Relaxed structures: Ag(111) on ZrO2(111) (baddeleyite structure)

The metal film is strained to fit the substrate, and the learned potential PET-MAD placed it. DFT then relaxed the substrate's upper half and the film's two nearest planes, with the rest of the film rigid.

The substrate's slab alone (24 O and 12 Zr atoms), relaxed in r2SCAN+rVV10:
36
Lattice="7.3281 0 0 -3.1438 6.7435 0 0 0 28.2852" pbc="T T F"
O 3.321 3.567 5.5
O -1.075 2.902 5.769
O 1.007 5.459 5.839
O -2.502 6.27 6.024
Zr 2.987 5.273 6.437
Zr -0.751 4.881 6.503
Zr 4.346 2.312 6.693
Zr 0.361 1.599 6.773
O 5.783 0.697 7.093
O 2.431 1.574 7.156
O 4.626 4.117 7.619
O 0.308 3.471 7.751
O -0.534 5.826 8.326
O 2.45 5.175 8.499
O 0.43 0.945 8.73
O 4.364 1.859 8.908
Zr 2.452 0.881 9.282
Zr 5.877 0.402 9.359
Zr 0.571 4.445 9.516
Zr 3.999 3.961 9.652
O 2.143 2.976 9.977
O -1.299 3.893 10.163
O 0.857 6.41 10.381
O 3.842 5.771 10.563
O 6.141 1.373 11.14
O 1.826 0.728 11.265
O 4.034 3.286 11.754
O 0.686 4.139 11.779
Zr -1.218 3.243 12.12
Zr 2.118 2.526 12.192
Zr 0.332 6.31 12.443
Zr 4.063 6.711 12.382
O -1.498 5.314 12.862
O 2.309 6.122 13.049
O 0.211 1.943 13.122
O 3.146 1.273 13.381

The strained film alone (28 Ag atoms), relaxed in r2SCAN+rVV10:
28
Lattice="7.3281 0 0 -3.1438 6.7435 0 0 0 28.2852" pbc="T T F"
Ag 0.865 0.144 15.582
Ag 3.556 1.107 15.582
Ag 6.248 2.071 15.582
Ag 1.611 3.034 15.582
Ag 4.303 3.997 15.582
Ag -0.334 4.961 15.582
Ag 2.358 5.924 15.582
Ag 5.225 0.814 17.939
Ag 0.588 1.777 17.939
Ag 3.28 2.74 17.939
Ag -1.357 3.704 17.939
Ag 1.335 4.667 17.939
Ag 4.026 5.63 17.939
Ag -0.61 6.594 17.939
Ag 6.879 0.526 20.28
Ag 2.243 1.489 20.28
Ag 4.934 2.452 20.28
Ag 0.298 3.416 20.28
Ag 2.989 4.379 20.28
Ag -1.647 5.342 20.28
Ag 1.044 6.306 20.28
Ag 1.097 0.204 22.633
Ag 3.788 1.168 22.633
Ag -0.848 2.131 22.633
Ag 1.843 3.094 22.633
Ag 4.535 4.058 22.633
Ag -0.102 5.021 22.633
Ag 2.59 5.984 22.633
